Relaxed point defects in SrGeLi2S4 (I-42m)

Each is one defect in a periodic cell, named by the atoms that it adds and removes. Nearby atoms may have rearranged, and its site needn't be the most stable one. Unless it was free, the lattice is the bulk crystal's, which may come from another functional.

Ga in place of one Ge atom (GaGe5Li12S24Sr6, charge -1), loosely relaxed in r2SCAN:
48
Lattice="-6.5598 0 7.8256 -6.5598 0 -7.8256 -3.2799 -9.8398 -3.9128" pbc="T T T"
S -8.521 -8.538 -9.124
Sr -6.6 -6.594 -7.859
Sr -6.562 0 -7.734
S -8.575 -4.599 -6.562
S -11.153 -8.536 -6.539
Li -13.102 -9.803 -5.887
Li -9.876 -6.593 -5.893
Li -6.597 -3.265 -5.877
S -7.833 -7.837 -5.19
S -5.271 -5.265 -5.191
S -11.838 -5.244 -5.182
S -7.872 -1.313 -5.21
Ge -13.121 -6.543 -3.922
Ge -6.557 -6.55 -3.921
Sr -9.811 -3.251 -3.937
Sr -3.319 -3.25 -3.879
Ga -6.561 -0.003 -3.92
S -11.807 -7.825 -2.675
S -5.287 -7.834 -2.64
S -7.834 -5.267 -2.643
S -5.251 -1.308 -2.622
Li -13.131 -9.802 -1.963
Li -9.824 -6.554 -1.975
Li -3.24 -6.592 -1.953
Li -13.098 -3.273 -1.968
Li -6.521 -3.264 -1.97
Li -3.296 -0.035 -1.974
S -8.542 -8.56 -1.281
S -11.131 -4.577 -1.268
S -4.558 -4.606 -1.266
S -8.555 -2.005 -1.283
S -1.957 -2.006 -1.246
Sr -6.56 -0.001 -0.095
Ge -9.839 -9.833 -0.009
Sr -6.532 -6.592 0.025
Ge -9.841 -3.284 -0.013
Ge -3.279 -3.298 -0.015
S -4.584 -2.016 1.24
S -11.123 -8.56 1.273
S -8.558 -4.566 1.263
S -11.108 -2.009 1.277
Li -6.577 -3.272 1.947
Li -9.85 -6.555 1.954
Li -3.26 -0.042 1.954
S -7.855 -1.275 2.64
S -7.872 -7.829 2.661
S -7.831 -5.24 5.17
S -5.272 -1.269 5.182

Ga in place of one Ge atom (GaGe5Li12S24Sr6, charge +1), loosely relaxed in r2SCAN:
48
Lattice="-6.5598 0 7.8256 -6.5598 0 -7.8256 -3.2799 -9.8398 -3.9128" pbc="T T T"
S -8.454 -8.474 -9.211
Ga -9.377 -9.835 -7.822
S -11.461 -9.053 -7.117
S -8.466 -4.411 -6.441
Li -6.384 -3.398 -5.96
Li -9.663 -6.34 -5.726
S -11.79 -5.363 -5.302
S -7.899 -7.877 -5.226
S -5.239 -5.314 -5.204
S -8.179 -0.809 -4.642
Ge -13.09 -6.58 -3.975
Ge -6.588 -6.561 -3.974
Sr -9.924 -3.273 -3.827
S -11.763 -7.85 -2.744
S -5.298 -7.824 -2.704
S -14.334 -5.269 -2.69
S -7.862 -5.272 -2.698
S -5.179 -1.368 -2.527
Li -6.683 -9.732 -2.103
Li -13.048 -9.806 -2.002
Li -9.853 -6.55 -1.979
Li -3.265 -6.533 -2.02
Li -13.125 -3.275 -1.905
Li -6.549 -3.322 -1.934
Li -3.225 -0.024 -1.921
Li -9.956 -0.125 -1.803
S -8.596 -8.546 -1.285
S -11.141 -4.556 -1.223
S -4.503 -4.587 -1.198
S -8.551 -2.027 -1.194
S -1.93 -1.97 -1.178
Sr -6.628 -6.542 -0.075
Sr -13.095 -6.556 -0.025
Ge -3.25 -3.248 0.049
Ge -9.862 -3.282 0.062
Sr -6.54 -0.097 0.052
S -11.134 -8.549 1.257
S -8.581 -4.571 1.318
S -4.549 -2.001 1.331
S -11.153 -1.936 1.301
Li -9.825 -6.584 1.922
Li -6.558 -3.316 1.967
S -7.819 -7.858 2.589
S -7.846 -1.304 2.65
Sr -9.821 -9.741 3.867
Ge -6.577 -0.003 3.91
Sr -9.796 -3.299 3.954
S -5.324 -1.292 5.206

Ga in place of one Ge atom (GaGe5Li12S24Sr6, atomic moments summing to 0.6 μB), relaxed in r2SCAN:
48
Lattice="-6.5598 0 7.8256 -6.5598 0 -7.8256 -3.2799 -9.8398 -3.9128" pbc="T T T"
S -8.516 -8.55 -9.119
Sr -6.562 -0.009 -7.771
S -8.569 -4.595 -6.573
S -11.165 -8.531 -6.539
Li -13.124 -9.811 -5.881
Li -9.874 -6.582 -5.885
Li -6.586 -3.275 -5.878
S -7.832 -7.831 -5.185
S -11.848 -5.257 -5.186
S -5.268 -5.271 -5.188
S -7.879 -1.316 -5.21
Sr -9.845 -9.831 -3.969
Ge -13.122 -6.556 -3.915
Ge -6.552 -6.547 -3.911
Sr -9.832 -3.259 -3.924
Sr -3.295 -3.259 -3.898
Ga -6.575 -0.002 -3.917
S -11.806 -7.828 -2.667
S -5.276 -7.846 -2.64
S -14.395 -5.254 -2.648
S -7.84 -5.263 -2.646
S -5.239 -1.299 -2.63
Li -13.106 -9.81 -1.98
Li -9.827 -6.557 -1.962
Li -3.244 -6.581 -1.957
Li -13.092 -3.278 -1.97
Li -6.538 -3.265 -1.978
Li -3.273 -0.024 -1.963
S -8.545 -8.56 -1.278
S -11.125 -4.571 -1.267
S -4.556 -4.588 -1.282
S -8.553 -1.995 -1.273
S -1.962 -2.017 -1.264
Ge -9.838 -9.833 -0.004
Sr -13.13 -6.587 -0.026
Sr -6.556 -6.583 0.017
Ge -9.839 -3.286 -0.006
Ge -3.28 -3.285 -0.015
S -4.589 -2.015 1.239
S -11.123 -8.555 1.273
S -8.555 -4.565 1.269
S -11.112 -2 1.273
Li -9.845 -6.557 1.945
Li -6.58 -3.27 1.945
Li -3.284 -0.041 1.951
S -7.848 -1.275 2.642
S -7.869 -7.829 2.658
S -5.273 -1.278 5.177
